Relaxed structures from a DFT study of H on C's site in SiC (P63mc)

They can include metastable forms and reference structures, such as a clean host or a free molecule. Learned potentials proposed many of the starting structures, and made any amorphous part.

A periodic cell (C91HSi92, charge +1), relaxed in r2SCAN:
184
Lattice="1.5389 7.9964 10.0772 10.7724 7.9964 0 -9.2335 10.6619 0" pbc="T T T"
Si 1.529 2.662 0.013
Si -4.615 7.996 -0.001
Si 1.535 7.994 -0.001
Si -6.16 10.652 0.015
Si -3.083 10.66 -0.001
Si 3.079 10.664 0
Si 1.539 13.329 0
Si 4.618 13.336 0.005
Si 3.074 16.008 0.002
H 0.844 18.26 1.258
C 1.579 2.676 1.896
C 0.006 5.319 1.884
C 3.082 5.335 1.886
C -4.616 8 1.888
C -1.541 7.993 1.884
C 1.535 7.995 1.887
C 4.607 8.002 1.883
C 7.655 8.003 1.864
C 9.295 10.571 1.889
C -6.122 10.686 1.9
C -3.069 10.663 1.887
C 0.005 10.665 1.886
C 3.082 10.666 1.888
C 6.165 10.667 1.887
C -4.595 13.336 1.886
C -1.535 13.322 1.883
C 1.547 13.343 1.888
C 7.71 13.304 1.885
C 4.608 13.354 1.892
C -3.081 15.995 1.882
C -0.015 15.963 1.866
C 3.032 16.091 1.892
Si -1.514 4.404 2.514
Si 1.55 4.449 2.524
Si -3.074 7.096 2.514
Si -0.004 7.102 2.514
Si 3.074 7.11 2.517
Si 6.124 7.103 2.519
Si -4.599 9.774 2.528
Si -1.533 9.773 2.515
Si 1.542 9.775 2.515
Si 4.621 9.779 2.518
Si 7.705 9.771 2.519
Si -3.068 12.437 2.52
Si 0.008 12.444 2.516
Si 3.08 12.444 2.521
Si 6.154 12.449 2.517
Si -6.116 12.458 2.527
Si -4.614 15.108 2.517
Si -1.561 15.086 2.518
Si 1.541 15.121 2.522
Si 4.601 15.145 2.52
Si -0.143 17.692 2.48
Si 3.101 17.907 2.601
Si 1.669 20.382 2.597
C 1.547 4.444 4.414
C -0.001 7.105 4.407
C 3.08 7.11 4.411
C -4.607 9.777 4.419
C -1.536 9.775 4.408
C 1.54 9.774 4.41
C 4.618 9.775 4.413
C 7.699 9.777 4.409
C -6.141 12.446 4.422
C -3.07 12.442 4.415
C 0.004 12.445 4.408
C 3.078 12.437 4.416
C 6.154 12.439 4.41
C 9.236 12.43 4.403
C -4.611 15.107 4.41
C -1.537 15.11 4.41
C 1.546 15.111 4.412
C 4.614 15.11 4.411
C 7.692 15.101 4.406
C -3.079 17.774 4.412
C 0.023 17.786 4.357
C 3.101 17.781 4.465
C 1.56 20.449 4.462
Si -0.001 5.326 5.023
Si -1.544 7.995 5.022
Si 1.538 7.996 5.025
Si 4.613 8.002 5.039
Si -3.069 10.666 5.04
Si 0.002 10.667 5.026
Si 3.077 10.659 5.038
Si 6.155 10.665 5.036
Si 9.236 10.665 5.044
Si -4.605 13.333 5.044
Si -1.533 13.329 5.038
Si 1.542 13.329 5.036
Si 4.615 13.329 5.035
Si 7.694 13.324 5.027
Si -6.147 15.995 5.031
Si -3.077 15.996 5.038
Si 0.009 15.992 5.025
Si 3.085 15.994 5.049
Si 6.156 15.994 5.035
Si -1.54 18.67 5.025
Si 1.556 18.668 5.051
Si 4.641 18.67 5.061
Si 3.1 21.335 5.059
C 1.528 7.991 6.919
C -3.076 10.667 6.928
C -0.002 10.67 6.912
C 3.074 10.653 6.935
C 6.154 10.66 6.925
C -4.612 13.331 6.933
C -1.537 13.331 6.926
C 1.54 13.328 6.924
C 4.615 13.324 6.924
C 7.691 13.324 6.916
C 10.761 13.319 6.908
C -6.148 15.989 6.917
C -3.077 15.994 6.926
C 0.001 16.001 6.913
C 3.078 15.991 6.933
C 6.151 15.991 6.921
C 9.219 15.989 6.907
C -4.623 18.658 6.935
C -1.535 18.655 6.915
C 1.534 18.656 6.931
C 4.624 18.664 6.941
C -0.003 21.322 6.927
C 3.087 21.326 6.939
Si -0.025 8.893 7.506
Si 9.225 14.212 7.541
Si -7.7 16.856 7.508
Si 7.684 16.885 7.547
Si 3.066 8.877 7.555
Si 4.615 11.547 7.557
Si 7.692 11.55 7.554
Si -1.537 11.554 7.559
Si 1.537 11.551 7.555
Si -3.075 14.218 7.562
Si 0.002 14.219 7.553
Si 3.079 14.213 7.56
Si 6.153 14.214 7.552
Si -4.615 16.88 7.559
Si -1.539 16.881 7.555
Si 1.54 16.88 7.561
Si 4.617 16.882 7.561
Si -3.078 19.546 7.554
Si -0.003 19.547 7.558
Si 3.079 19.547 7.564
Si 6.161 19.552 7.568
Si 1.537 22.206 7.551
Si 4.623 22.215 7.568
C 0.003 14.216 9.447
C 6.149 14.212 9.447
C 9.224 14.213 9.439
C -1.54 16.882 9.45
C 7.675 16.885 9.441
C 10.721 16.891 9.396
C -1.544 22.209 9.448
C 1.531 22.198 9.443
C 3.061 24.829 9.399
C 3.03 8.855 9.501
C -1.53 11.545 9.458
C 1.539 11.543 9.451
C 4.608 11.536 9.453
C -3.074 14.216 9.456
C 3.078 14.212 9.453
C -4.62 16.883 9.455
C 1.537 16.881 9.453
C 4.61 16.882 9.454
C -3.091 19.544 9.451
C -0.007 19.543 9.45
C 3.077 19.549 9.456
C 6.158 19.553 9.46
C 4.618 22.224 9.465
Si 1.439 7.939 9.861
Si 9.197 15.99 10.046
Si 1.516 23.964 10.047
Si 0.01 10.651 10.074
Si -1.533 13.325 10.074
Si 1.539 13.324 10.073
Si 4.613 13.32 10.075
Si 7.684 13.323 10.069
Si -0.001 15.992 10.074
Si 6.144 15.991 10.071
Si 1.537 18.658 10.075
Si 7.696 18.662 10.076
Si -3.08 21.321 10.076
Si -0.007 21.316 10.071

A periodic cell (C91HSi92, charge -1), relaxed in r2SCAN:
184
Lattice="1.5389 7.9964 10.0772 10.7724 7.9964 0 -9.2335 10.6619 0" pbc="T T T"
Si -3.076 5.322 0.001
Si -4.626 8 0.001
Si 1.536 7.995 -0.001
Si 7.701 7.995 0.002
Si -6.167 10.671 0.006
Si -3.082 10.662 0.003
Si 0 10.664 0
Si 3.079 10.665 0
Si 6.161 10.66 0.002
Si -1.539 13.327 0
Si 1.538 13.337 0.001
Si 4.611 13.34 0.003
Si -0.001 16.002 0.003
Si 3.053 16.033 0.003
H 0.911 18.296 1.368
C 1.59 2.687 1.881
C 0.002 5.313 1.883
C 3.08 5.337 1.885
C -4.63 7.996 1.888
C -1.548 7.987 1.885
C 1.53 7.99 1.885
C 4.607 7.997 1.884
C 7.676 7.975 1.895
C 9.294 10.549 1.878
C -3.086 10.65 1.89
C -6.166 10.678 1.897
C -0.002 10.659 1.887
C 3.08 10.664 1.886
C 6.168 10.66 1.89
C -4.596 13.332 1.885
C -1.549 13.306 1.887
C 1.54 13.335 1.888
C 7.709 13.296 1.887
C 4.603 13.357 1.89
C -0.044 15.935 1.892
C -3.088 15.986 1.887
C 3.003 16.098 1.889
Si -1.511 4.375 2.511
Si 1.547 4.436 2.517
Si -3.085 7.091 2.514
Si -0.009 7.094 2.513
Si 3.075 7.109 2.513
Si 6.147 7.101 2.517
Si 7.716 9.737 2.518
Si -4.639 9.775 2.52
Si -1.544 9.768 2.516
Si 1.538 9.771 2.512
Si 4.622 9.773 2.513
Si -3.077 12.426 2.518
Si 0 12.441 2.514
Si 3.074 12.447 2.514
Si 6.151 12.441 2.515
Si -6.127 12.45 2.513
Si -4.619 15.104 2.517
Si -1.56 15.079 2.521
Si 1.515 15.125 2.52
Si 4.573 15.16 2.515
Si 1.699 20.259 2.478
Si -0.011 17.7 2.571
Si 2.942 17.96 2.579
C 1.539 4.435 4.412
C -0.007 7.1 4.405
C 3.073 7.104 4.405
C -4.621 9.771 4.416
C -1.543 9.77 4.409
C 1.536 9.773 4.403
C 4.616 9.771 4.406
C 7.696 9.761 4.414
C -6.148 12.438 4.415
C -3.081 12.432 4.416
C -0.003 12.441 4.407
C 3.074 12.442 4.405
C 6.15 12.436 4.409
C 9.234 12.419 4.403
C -4.619 15.1 4.412
C -1.552 15.091 4.419
C 1.529 15.109 4.418
C 4.603 15.112 4.408
C 7.684 15.095 4.405
C -3.089 17.762 4.413
C 1.554 20.417 4.411
C -0.037 17.742 4.476
C 3.083 17.775 4.464
Si -0.004 5.32 5.027
Si -1.549 7.989 5.024
Si 1.534 7.994 5.025
Si 4.612 7.992 5.031
Si 9.247 10.64 5.024
Si -3.082 10.657 5.039
Si -0.002 10.664 5.026
Si 3.076 10.665 5.025
Si 6.158 10.655 5.031
Si -4.618 13.325 5.042
Si -1.544 13.321 5.042
Si 1.535 13.332 5.035
Si 4.611 13.332 5.029
Si 7.694 13.316 5.027
Si -6.157 15.989 5.034
Si -3.084 15.989 5.042
Si 3.069 16 5.044
Si 6.146 15.991 5.033
Si 3.078 21.312 5.036
Si -0.019 15.979 5.06
Si -1.555 18.646 5.055
Si 1.525 18.647 5.053
Si 4.615 18.66 5.052
C 1.536 7.999 6.905
C -3.077 10.661 6.929
C -0.001 10.668 6.907
C 3.077 10.669 6.907
C 6.154 10.66 6.921
C -4.616 13.33 6.933
C -1.541 13.323 6.931
C 1.537 13.326 6.925
C 4.615 13.33 6.919
C 7.693 13.323 6.918
C 10.765 13.323 6.913
C -6.156 15.993 6.919
C -3.081 15.992 6.932
C -0.005 15.982 6.946
C 3.073 15.992 6.935
C 6.152 15.993 6.923
C 9.223 15.985 6.905
C -4.616 18.654 6.913
C -1.549 18.66 6.943
C 1.533 18.657 6.945
C 4.622 18.664 6.94
C 0.002 21.317 6.92
C 3.083 21.324 6.929
Si -0.014 8.888 7.522
Si 3.084 8.891 7.531
Si 4.617 11.552 7.548
Si -7.701 16.881 7.54
Si -1.536 11.547 7.561
Si 1.539 11.547 7.55
Si 7.697 11.545 7.55
Si -3.078 14.216 7.563
Si -0.001 14.209 7.565
Si 3.075 14.215 7.557
Si 6.155 14.215 7.551
Si 9.231 14.213 7.551
Si -4.622 16.884 7.558
Si -1.543 16.88 7.565
Si 1.534 16.88 7.565
Si 4.614 16.883 7.559
Si 7.693 16.879 7.555
Si -3.085 19.547 7.563
Si -0.004 19.545 7.564
Si 3.077 19.548 7.564
Si 6.158 19.55 7.567
Si 1.539 22.209 7.554
Si 4.616 22.218 7.565
C 3.105 8.908 9.399
C 1.544 11.543 9.447
C 4.626 11.558 9.442
C 6.157 14.218 9.446
C 9.231 14.217 9.447
C 10.739 16.896 9.385
C -1.535 22.213 9.446
C 1.537 22.216 9.449
C 3.068 24.889 9.419
C -1.532 11.546 9.457
C -3.077 14.217 9.458
C 0.001 14.209 9.457
C 3.078 14.214 9.451
C -4.623 16.889 9.454
C -1.543 16.88 9.458
C 1.536 16.881 9.458
C 4.614 16.882 9.453
C 7.693 16.88 9.451
C -3.08 19.549 9.457
C -0.003 19.546 9.457
C 3.079 19.552 9.457
C 6.159 19.554 9.46
C 4.614 22.232 9.462
Si 1.53 8.056 10.018
Si 0.012 10.635 10.07
Si 3.093 10.662 10.07
Si 1.541 13.317 10.073
Si 4.62 13.328 10.074
Si 7.695 13.328 10.075
Si -0.003 15.988 10.076
Si 6.155 15.994 10.075
Si -3.072 21.327 10.073

A periodic cell (C91HSi92, charge -2, atomic moments summing to 0.4 μB), relaxed in r2SCAN:
184
Lattice="1.5389 7.9964 10.0772 10.7724 7.9964 0 -9.2335 10.6619 0" pbc="T T T"
Si 0.04 0.052 0.03
Si -1.534 2.644 0.005
Si 1.548 2.66 0.005
Si -3.079 5.325 0.004
Si 0.001 5.32 0.001
Si 3.08 5.332 0.001
Si 6.161 5.334 0.004
Si -4.625 8.001 0.003
Si -1.541 7.994 0
Si 4.619 7.999 0.001
Si 7.715 7.998 0.014
Si -6.164 10.673 0.011
Si -3.079 10.664 0.003
Si 0.001 10.664 -0.001
Si 6.16 10.66 0.003
Si -4.614 13.331 0
Si -1.536 13.33 0.002
Si 1.54 13.334 0
Si 4.614 13.333 0.003
Si 0.013 16.009 0.015
Si 3.061 16.014 0.009
H 0.849 18.257 1.345
C 1.563 2.675 1.887
C -0.002 5.322 1.886
C 3.075 5.335 1.888
C -4.626 7.998 1.889
C -1.545 7.992 1.887
C 1.53 7.994 1.885
C 4.603 7.996 1.887
C 7.667 7.985 1.905
C 9.238 10.63 1.883
C -6.156 10.672 1.894
C -3.082 10.651 1.89
C -0.003 10.658 1.887
C 3.076 10.662 1.886
C 6.156 10.66 1.891
C -4.609 13.329 1.888
C -1.55 13.31 1.889
C 1.536 13.324 1.888
C 4.615 13.334 1.89
C 7.697 13.322 1.89
C -3.085 15.987 1.892
C -0.029 15.953 1.903
C 3.05 16.012 1.888
Si 1.589 20.247 2.443
Si -1.531 4.404 2.515
Si 1.536 4.424 2.518
Si -3.087 7.104 2.517
Si -0.007 7.097 2.517
Si 3.071 7.107 2.515
Si 6.149 7.106 2.519
Si -4.642 9.778 2.52
Si -1.544 9.77 2.518
Si 1.537 9.772 2.514
Si 4.617 9.772 2.515
Si 7.707 9.753 2.517
Si -6.154 12.438 2.512
Si -3.082 12.428 2.518
Si -0.003 12.439 2.515
Si 3.076 12.444 2.513
Si 6.154 12.437 2.516
Si -4.621 15.102 2.517
Si -1.547 15.09 2.521
Si 1.526 15.117 2.517
Si 4.588 15.13 2.515
Si 2.92 17.89 2.487
Si 0.022 17.756 2.572
C 1.536 4.439 4.414
C -0.006 7.103 4.41
C 3.072 7.106 4.408
C -4.621 9.771 4.417
C -1.542 9.77 4.412
C 1.536 9.773 4.406
C 4.614 9.772 4.41
C 7.693 9.765 4.417
C -6.154 12.437 4.415
C -3.082 12.433 4.416
C -0.004 12.44 4.409
C 3.075 12.443 4.406
C 6.152 12.437 4.413
C 9.229 12.43 4.411
C -4.619 15.101 4.413
C -1.55 15.093 4.419
C 1.531 15.106 4.417
C 4.609 15.105 4.412
C 7.686 15.1 4.411
C -3.088 17.764 4.415
C 3.08 17.769 4.434
C 1.544 20.427 4.412
C -0.036 17.746 4.477
Si -0.005 5.322 5.034
Si -1.546 7.991 5.033
Si 1.534 7.994 5.033
Si 4.613 7.992 5.034
Si 9.249 10.646 5.025
Si -3.084 10.657 5.038
Si -0.002 10.663 5.033
Si 3.075 10.666 5.029
Si 6.158 10.657 5.035
Si -4.624 13.324 5.038
Si -1.545 13.323 5.041
Si 1.535 13.332 5.035
Si 4.613 13.331 5.035
Si 7.694 13.321 5.035
Si -6.159 15.988 5.035
Si -3.082 15.99 5.042
Si 3.072 16.006 5.032
Si 6.146 15.993 5.036
Si 1.531 18.652 5.03
Si 4.603 18.652 5.035
Si 3.066 21.313 5.029
Si -0.014 15.984 5.055
Si -1.551 18.65 5.054
C 1.539 7.998 6.912
C -3.077 10.66 6.928
C 0 10.665 6.914
C 3.076 10.669 6.91
C 6.153 10.662 6.926
C -4.615 13.328 6.929
C -1.54 13.324 6.931
C 1.537 13.326 6.926
C 4.615 13.33 6.925
C 7.692 13.326 6.927
C 10.768 13.325 6.92
C -6.153 15.992 6.92
C -3.079 15.993 6.933
C -0.003 15.983 6.945
C 3.074 15.991 6.931
C 6.154 15.994 6.928
C 9.229 15.987 6.915
C -4.615 18.655 6.915
C -1.547 18.663 6.943
C 1.536 18.657 6.937
C 4.62 18.663 6.933
C 0 21.322 6.926
C 3.081 21.324 6.928
Si -0.004 8.886 7.547
Si 3.084 8.891 7.541
Si -1.537 11.547 7.562
Si 1.538 11.547 7.557
Si 7.697 11.547 7.557
Si 4.614 11.551 7.556
Si -3.078 14.216 7.562
Si 0 14.211 7.565
Si 3.075 14.217 7.557
Si 6.154 14.217 7.557
Si 9.236 14.215 7.56
Si -7.695 16.881 7.556
Si -4.621 16.884 7.561
Si -1.54 16.882 7.563
Si 1.536 16.883 7.56
Si 4.612 16.884 7.555
Si 7.697 16.879 7.561
Si -3.083 19.548 7.566
Si 0 19.546 7.56
Si 3.076 19.547 7.558
Si 6.156 19.548 7.562
Si 1.54 22.211 7.558
Si 4.615 22.214 7.562
C 3.119 8.913 9.399
C 4.623 11.56 9.448
C 10.761 16.894 9.411
C 3.082 24.882 9.426
C 1.542 11.545 9.451
C -1.538 11.551 9.453
C -3.078 14.218 9.456
C 0 14.211 9.458
C 3.077 14.216 9.453
C 6.157 14.219 9.452
C 9.237 14.218 9.455
C -4.62 16.887 9.456
C -1.541 16.881 9.457
C 1.538 16.881 9.456
C 4.616 16.883 9.451
C 7.698 16.88 9.456
C -3.074 19.55 9.457
C 0.001 19.547 9.456
C 3.079 19.548 9.455
C 6.159 19.55 9.456
C -1.535 22.215 9.452
C 1.54 22.217 9.454
C 4.619 22.218 9.455
Si 3.077 15.992 10.075
Si 4.618 18.661 10.075

A periodic cell (C91HSi92, atomic moments summing to 0.4 μB), relaxed in r2SCAN:
184
Lattice="1.5389 7.9964 10.0772 10.7724 7.9964 0 -9.2335 10.6619 0" pbc="T T T"
Si 1.541 2.659 0.001
Si -4.622 7.996 0
Si -1.543 7.992 -0.001
Si -6.159 10.664 0.004
Si -3.081 10.659 0.001
Si -0.002 10.661 0
Si 3.078 10.665 0
Si 6.157 10.661 0
Si 1.54 13.334 0.001
Si 4.615 13.337 0.003
H 0.878 18.28 1.317
C 1.581 2.671 1.889
C 0.005 5.313 1.885
C 3.081 5.332 1.886
C -4.622 7.998 1.887
C -1.542 7.989 1.886
C 1.532 7.993 1.884
C 4.6 7.997 1.885
C 7.645 7.99 1.88
C 9.297 10.553 1.886
C -6.124 10.687 1.893
C -3.072 10.659 1.889
C 0.002 10.663 1.887
C 3.079 10.669 1.888
C 6.161 10.661 1.888
C -4.593 13.337 1.885
C -1.542 13.318 1.886
C 1.539 13.344 1.889
C 7.71 13.298 1.886
C 4.606 13.357 1.89
C -3.084 15.991 1.884
C -0.032 15.96 1.882
C 3.018 16.102 1.889
Si -1.511 4.388 2.516
Si 1.548 4.438 2.518
Si -3.078 7.094 2.515
Si -0.004 7.097 2.512
Si 3.069 7.108 2.514
Si 6.127 7.102 2.518
Si -4.608 9.775 2.523
Si -1.537 9.769 2.516
Si 1.539 9.773 2.514
Si 4.616 9.773 2.517
Si 7.705 9.752 2.52
Si -3.071 12.434 2.519
Si 0.001 12.444 2.517
Si 6.152 12.443 2.518
Si -6.115 12.457 2.519
Si 3.074 12.451 2.517
Si -4.614 15.107 2.516
Si -1.558 15.086 2.52
Si 1.525 15.13 2.522
Si 4.588 15.154 2.521
Si -0.094 17.719 2.527
Si 3.055 17.949 2.575
Si 1.683 20.322 2.572
C 1.54 4.439 4.411
C -0.007 7.099 4.404
C 3.074 7.106 4.407
C -4.616 9.773 4.417
C -1.54 9.769 4.41
C 1.537 9.772 4.406
C 4.615 9.772 4.411
C 7.696 9.767 4.414
C -6.147 12.443 4.418
C -3.076 12.436 4.415
C -0.001 12.441 4.41
C 3.074 12.442 4.41
C 6.15 12.439 4.41
C 9.233 12.423 4.406
C -4.615 15.103 4.41
C -1.545 15.1 4.415
C 1.534 15.112 4.416
C 4.606 15.114 4.412
C 7.687 15.097 4.406
C -3.086 17.767 4.412
C -0.013 17.763 4.425
C 3.088 17.784 4.455
C 1.555 20.436 4.453
Si -0.005 5.322 5.027
Si -1.546 7.989 5.026
Si 1.533 7.993 5.023
Si 4.611 7.995 5.034
Si -3.077 10.66 5.039
Si -0.001 10.664 5.027
Si 3.075 10.664 5.031
Si 6.155 10.66 5.033
Si 9.237 10.654 5.04
Si -4.612 13.329 5.042
Si -1.54 13.324 5.04
Si 1.536 13.331 5.035
Si 4.612 13.332 5.032
Si 7.693 13.32 5.03
Si -6.153 15.99 5.029
Si -3.081 15.991 5.039
Si -0.007 15.987 5.046
Si 3.074 16.001 5.042
Si 6.151 15.992 5.036
Si -1.55 18.656 5.044
Si 1.536 18.657 5.058
Si 4.626 18.666 5.056
Si 3.09 21.326 5.054
C 1.532 7.992 6.91
C -3.078 10.661 6.928
C 0 10.665 6.91
C 3.077 10.661 6.919
C 6.154 10.661 6.922
C -4.614 13.329 6.931
C -1.539 13.325 6.929
C 1.538 13.326 6.925
C 4.613 13.328 6.921
C 7.692 13.323 6.92
C 10.764 13.319 6.911
C -6.152 15.991 6.912
C -3.081 15.992 6.928
C -0.004 15.99 6.933
C 3.073 15.993 6.93
C 6.15 15.991 6.924
C 9.221 15.987 6.909
C -4.62 18.657 6.921
C -1.545 18.657 6.931
C 1.533 18.655 6.942
C 4.621 18.662 6.94
C -0.004 21.318 6.928
C 3.084 21.326 6.938
Si -0.017 8.887 7.519
Si 3.075 8.884 7.541
Si 9.23 14.212 7.545
Si -7.699 16.866 7.522
Si -1.536 11.546 7.557
Si 1.539 11.547 7.551
Si 4.616 11.55 7.554
Si 7.693 11.548 7.555
Si -3.076 14.216 7.561
Si 0 14.212 7.56
Si 3.076 14.215 7.557
Si 6.153 14.213 7.553
Si -4.62 16.883 7.555
Si -1.543 16.88 7.56
Si 1.535 16.879 7.564
Si 4.613 16.881 7.559
Si 7.688 16.879 7.554
Si -3.083 19.547 7.559
Si -0.005 19.544 7.564
Si 3.077 19.547 7.565
Si 6.159 19.55 7.566
Si 1.535 22.207 7.556
Si 4.62 22.217 7.563
C 3.071 8.88 9.44
C 1.541 11.54 9.449
C 4.616 11.547 9.449
C 6.152 14.214 9.448
C 9.227 14.212 9.443
C 7.684 16.88 9.448
C 10.739 16.884 9.397
C -1.54 22.211 9.449
C 1.534 22.206 9.449
C 3.066 24.848 9.4
C -1.53 11.54 9.455
C -3.074 14.214 9.456
C 0 14.21 9.454
C 3.074 14.211 9.451
C -4.621 16.886 9.452
C -1.544 16.879 9.454
C 1.534 16.878 9.456
C 4.611 16.883 9.453
C -3.082 19.547 9.453
C -0.005 19.544 9.455
C 3.077 19.55 9.458
C 6.158 19.553 9.459
C 4.618 22.226 9.46
Si 1.497 7.973 9.949
Si 0.013 10.636 10.071
Si -1.536 13.317 10.076
Si 1.538 13.317 10.075
Si 4.614 13.325 10.074
Si 7.689 13.325 10.072
Si 3.073 15.99 10.074
Si 6.147 15.992 10.074
Si 9.219 15.988 10.064
Si -3.076 21.324 10.075
Si -0.004 21.319 10.076
Si 1.528 23.981 10.066
Si 4.603 24.013 10.075

A periodic cell (C91HSi92, charge +2, atomic moments summing to 0.4 μB), relaxed in r2SCAN:
184
Lattice="1.5389 7.9964 10.0772 10.7724 7.9964 0 -9.2335 10.6619 0" pbc="T T T"
Si 1.534 7.995 -0.001
Si 3.076 10.661 -0.001
H 1.038 18.37 1.457
C 1.568 2.674 1.887
C 0.002 5.326 1.886
C 3.083 5.334 1.885
C -4.615 7.996 1.887
C -1.54 7.994 1.885
C 1.536 7.995 1.888
C 4.609 8 1.884
C 7.667 8.005 1.866
C 9.257 10.618 1.883
C -6.129 10.678 1.889
C -3.069 10.665 1.885
C 0.003 10.663 1.886
C 3.078 10.662 1.888
C 6.16 10.664 1.887
C -4.609 13.33 1.888
C -1.536 13.322 1.883
C 1.543 13.335 1.888
C 4.609 13.335 1.887
C 7.698 13.316 1.883
C -3.081 15.994 1.882
C -0.007 15.969 1.867
C 3.054 16.035 1.885
Si -1.534 4.447 2.52
Si 1.55 4.469 2.526
Si -3.073 7.102 2.518
Si -0.002 7.109 2.516
Si 3.074 7.112 2.519
Si 6.125 7.102 2.52
Si -4.582 9.766 2.528
Si -1.532 9.772 2.517
Si 1.539 9.773 2.518
Si 4.616 9.777 2.52
Si 7.689 9.775 2.525
Si -3.072 12.439 2.52
Si 0.004 12.438 2.519
Si 3.077 12.436 2.523
Si 6.153 12.441 2.52
Si -6.129 12.452 2.534
Si -4.615 15.105 2.519
Si -1.562 15.085 2.519
Si 1.537 15.102 2.527
Si 4.626 15.105 2.525
Si -0.155 17.683 2.502
Si 10.827 9.93 2.613
Si 3.245 17.737 2.616
C 1.544 4.445 4.414
C -0.001 7.107 4.411
C 3.079 7.108 4.414
C -4.608 9.775 4.417
C -1.537 9.774 4.41
C 1.538 9.773 4.414
C 4.617 9.773 4.414
C 7.696 9.777 4.41
C -6.148 12.443 4.421
C -3.073 12.442 4.413
C 0.002 12.441 4.412
C 3.077 12.434 4.418
C 6.154 12.437 4.411
C 9.234 12.437 4.407
C -4.614 15.106 4.412
C -1.536 15.109 4.409
C 1.544 15.106 4.413
C 4.617 15.104 4.412
C 7.694 15.102 4.409
C -3.078 17.773 4.411
C 0.021 17.784 4.361
C 3.098 17.771 4.447
C 1.55 20.452 4.444
Si -0.001 5.331 5.031
Si -1.542 7.997 5.028
Si 1.538 7.996 5.028
Si 4.613 8.001 5.039
Si -3.069 10.666 5.04
Si 0 10.664 5.031
Si 3.077 10.656 5.038
Si 6.15 10.664 5.038
Si -4.605 13.333 5.044
Si -1.535 13.328 5.038
Si 1.54 13.323 5.038
Si 4.615 13.322 5.037
Si 7.69 13.327 5.033
Si -6.149 15.996 5.036
Si -3.078 15.994 5.037
Si 0.007 15.986 5.029
Si 6.158 15.992 5.039
Si -1.544 18.669 5.028
Si 1.549 18.664 5.035
Si 9.219 10.673 5.051
Si 3.083 15.975 5.055
Si 4.646 18.672 5.062
Si 3.104 21.339 5.06
C 1.531 7.993 6.927
C -3.077 10.664 6.927
C -0.002 10.667 6.921
C 3.075 10.656 6.935
C 6.154 10.659 6.925
C -4.615 13.328 6.93
C -1.538 13.33 6.924
C 1.539 13.328 6.925
C 4.615 13.323 6.925
C 7.691 13.324 6.92
C 10.764 13.323 6.917
C -6.152 15.99 6.924
C -3.078 15.992 6.923
C 0 16 6.913
C 3.077 15.99 6.932
C 6.152 15.99 6.923
C 9.223 15.99 6.917
C -4.621 18.657 6.933
C -1.535 18.653 6.914
C 1.537 18.657 6.914
C 4.619 18.66 6.936
C -0.003 21.323 6.928
C 3.082 21.325 6.935
Si -0.02 8.891 7.518
Si 3.073 8.881 7.547
Si 9.225 14.213 7.546
Si -7.699 16.863 7.519
Si 7.685 16.883 7.55
Si 4.617 11.548 7.557
Si -1.541 11.554 7.556
Si 1.537 11.553 7.554
Si 7.689 11.55 7.557
Si -3.076 14.216 7.559
Si 0 14.217 7.553
Si 3.078 14.211 7.561
Si 6.153 14.213 7.555
Si -4.614 16.878 7.555
Si -1.541 16.879 7.555
Si 1.538 16.88 7.558
Si 4.618 16.879 7.562
Si -3.076 19.546 7.553
Si -0.002 19.545 7.555
Si 3.078 19.546 7.561
Si 6.159 19.549 7.564
Si 1.536 22.209 7.553
Si 4.622 22.212 7.563
C 0 14.216 9.447
C 6.151 14.212 9.449
C 9.225 14.213 9.443
C -1.541 16.88 9.449
C 1.536 16.881 9.449
C 7.68 16.883 9.444
C 10.736 16.888 9.428
C -3.087 19.542 9.45
C -0.004 19.543 9.447
C 1.533 22.202 9.445
C 3.065 24.844 9.429
C 3.048 8.866 9.493
C -1.535 11.547 9.454
C 1.537 11.547 9.452
C 4.609 11.539 9.453
C -3.078 14.215 9.453
C 3.077 14.212 9.453
C -4.619 16.88 9.453
C 4.611 16.879 9.453
C 3.076 19.547 9.452
C 6.155 19.548 9.456
C -1.545 22.208 9.45
C 4.616 22.218 9.458
Si 1.473 7.959 9.868
Si 0.003 10.666 10.065
Si 3.069 10.667 10.075
Si -1.537 13.328 10.071
Si 1.537 13.331 10.072
Si 4.614 13.323 10.073
Si 7.685 13.322 10.069
Si -3.074 15.989 10.073
Si -0.001 15.992 10.074
Si 6.146 15.99 10.072
Si 9.2 15.987 10.051
Si -4.614 18.646 10.076
Si -1.541 18.655 10.072
Si 1.537 18.656 10.075
Si 7.693 18.659 10.075
Si -3.081 21.319 10.075
Si -0.007 21.316 10.071
Si 3.076 21.322 10.076
Si 6.156 21.324 10.076
Si 1.515 23.967 10.052
Si 4.622 23.991 10.067
